Relaxed surfaces of Ag2HgGeTeSe3 (P1)

Miller indices refer to the conventional cell with roughly a = 6.1 Å, b = 6.3 Å, c = 7.2 Å, alpha = 64.8°, beta = 64.7°, gamma = 89.6°. A slab's termination, or an adsorbate's site, needn't be the most stable one. Unless it was free, the lattice is the bulk crystal's, which may come from another functional.

A (101) slab (12 Ag, 6 Ge, 6 Hg, 18 Se and 6 Te atoms), relaxed in r2SCAN with the first 22 atoms held:
48
Lattice="6.2282 0 0 -0.2216 13.1473 0 0 0 30.5664" pbc="T T F"
Se 1.426 5.916 11.573
Se 4.429 12.49 11.573
Ag 3.012 3.878 12.589
Ag 6.015 10.452 12.589
Se 1.203 2.036 13.171
Se 4.206 8.609 13.171
Ag 3.292 0.515 13.471
Ag 0.067 7.089 13.471
Te 4.891 4.749 14.428
Te 1.666 11.323 14.428
Ge -0.014 2.619 15.145
Ge 2.989 9.192 15.145
Se 4.643 0.904 15.711
Se 1.419 7.477 15.711
Hg 2.819 5.277 16.178
Hg 5.823 11.851 16.178
Se 1.454 3.118 16.962
Se 4.457 9.692 16.962
Ag 3.04 1.08 17.978
Ag 6.043 7.654 17.978
Se 4.234 5.811 18.56
Se 1.009 12.385 18.56
Se 1.016 4.563 7.712
Se 4.016 11.117 7.755
Ag -0.202 12.542 8.097
Te 4.798 7.179 8.671
Te 2.044 0.912 8.869
Ag 3.045 3.828 8.884
Ag 5.832 9.691 8.97
Ge 0.055 5.294 9.674
Ge 2.979 11.872 9.742
Se 1.555 10.113 10.532
Hg 6.167 1.312 10.608
Se 4.828 3.588 10.59
Hg 2.974 7.832 10.558
Ag 0.088 4.28 18.842
Ag 3.155 10.942 18.941
Te 4.873 1.924 19.825
Te 1.706 8.468 19.883
Ge 2.987 6.249 20.53
Ge 5.957 12.89 20.505
Se 4.832 10.891 21.044
Se 1.343 4.663 21.146
Hg 2.569 2.347 21.215
Hg 5.953 7.772 21.471
Ag 2.793 12.039 21.802
Se 1.185 0.428 22.441
Se 4.092 6.607 22.583

A (101) slab (6 Ag, 3 Ge, 3 Hg, 9 Se and 3 Te atoms), relaxed in r2SCAN with the first 10 atoms held:
24
Lattice="6.2282 0 0 3.0033 6.5737 0 0 0 29.5503" pbc="T T F"
Se 7.654 5.916 11.573
Ag 3.012 3.878 12.589
Se 1.203 2.036 13.171
Ag 3.292 0.515 13.471
Te 4.891 4.749 14.428
Ge 6.214 2.619 15.145
Se 4.643 0.904 15.711
Hg 2.819 5.277 16.178
Se 1.454 3.118 16.962
Ag 3.04 1.08 17.978
Se 7.149 4.769 7.614
Ag 9.067 6.333 7.934
Ag 2.88 3.615 8.762
Te 1.933 0.985 8.918
Ge 6.217 5.405 9.726
Se 4.753 3.663 10.428
Hg 6.182 1.393 10.876
Se 4.284 5.763 18.455
Ag 6.359 4.246 19.008
Te 4.924 1.906 19.777
Ge 3.071 6.345 20.473
Hg 2.56 2.321 21.221
Se 7.741 4.702 21.166
Se 1.492 0.212 22.241

A (100) slab (6 Ag, 3 Ge, 3 Hg, 9 Se and 3 Te atoms), relaxed in r2SCAN with the first 10 atoms held:
24
Lattice="6.2282 0 0 3.0311 6.5798 0 0 0 30.2095" pbc="T T F"
Ag 6.237 2.749 12.242
Te 8.116 4.755 12.584
Hg 6.044 6.491 13.155
Se 4.428 2.169 14.085
Ge 3.211 4.12 14.74
Se 4.678 5.894 15.374
Ag 6.517 1.542 15.502
Se 7.868 3.599 16.469
Ag 6.264 5.557 17.626
Te 5.113 0.983 17.968
Te 1.916 2.011 7.186
Se 7.506 6.094 8.457
Hg 6.461 3.591 8.575
Ge 3.181 1.31 9.283
Ag 3.163 5.45 10.049
Se 4.485 3.167 10.176
Se 1.637 0.786 11.081
Hg 3.024 2.689 18.516
Se 4.502 4.991 19.493
Ge 0.204 0.343 20.137
Se 1.451 2.339 20.705
Ag 6.652 4.913 20.835
Ag 3.406 1.144 21.647
Se 8.388 6.284 22.151

A (011) slab (6 Ag, 3 Ge, 3 Hg, 9 Se and 3 Te atoms), relaxed in r2SCAN with the first 10 atoms held:
24
Lattice="6.072 0 0 -3.0279 6.6593 0 0 0 29.9351" pbc="T T F"
Ag -0.118 5.975 11.823
Se 0.987 1.146 12.656
Hg 2.422 3.34 13.04
Te 1.122 5.459 14.245
Ge -0.298 0.801 14.646
Se 4.296 2.642 15.03
Ag -0.799 4.708 16.272
Se 1.091 0.384 16.543
Ag 2.939 2.319 17.279
Se 1.016 4.149 18.113
Se -1.852 5.141 7.393
Te 1.212 2.876 8.265
Hg 2.452 0.462 8.472
Ge 2.842 4.662 9.18
Se 1.541 6.572 9.919
Ag -0.209 2.2 10.477
Se 4.119 4.055 11.139
Hg 2.499 6.276 18.423
Te 4.248 1.816 19.652
Ge -0.272 3.869 20.128
Se -1.609 5.839 20.454
Ag 2.123 1.62 21.316
Ag 2.66 4.626 21.625
Se 0.611 3.422 22.3

A (010) slab (6 Ag, 3 Ge, 3 Hg, 9 Se and 3 Te atoms), relaxed in r2SCAN with the first 10 atoms held:
24
Lattice="6.072 0 0 -3.0564 6.568 0 0 0 30.0122" pbc="T T F"
Se -1.845 5.741 11.748
Ag 2.87 3.693 12.732
Te 4.109 1.393 13.652
Ag -0.868 5.859 14.156
Se 0.946 4.019 14.716
Ge -0.339 2.175 15.537
Se 1.05 0.366 16.247
Hg 2.381 4.922 16.753
Se 4.255 2.88 17.28
Ag 2.898 0.832 18.264
Te -1.332 4.285 7.661
Ag 2.654 5.777 8.198
Ag 2.796 2.982 9.012
Se 3.851 0.494 9.238
Ge -0.399 5.086 9.968
Se 1.002 3.319 10.769
Hg 5.47 1.21 11.281
Te 1.08 5.104 19.153
Ag -0.885 3.129 19.786
Se 0.899 1.18 20.13
Ge 2.686 5.88 21.084
Hg 2.958 1.716 21.64
Se 4.057 4.131 21.893
Se 1.372 6.558 22.873
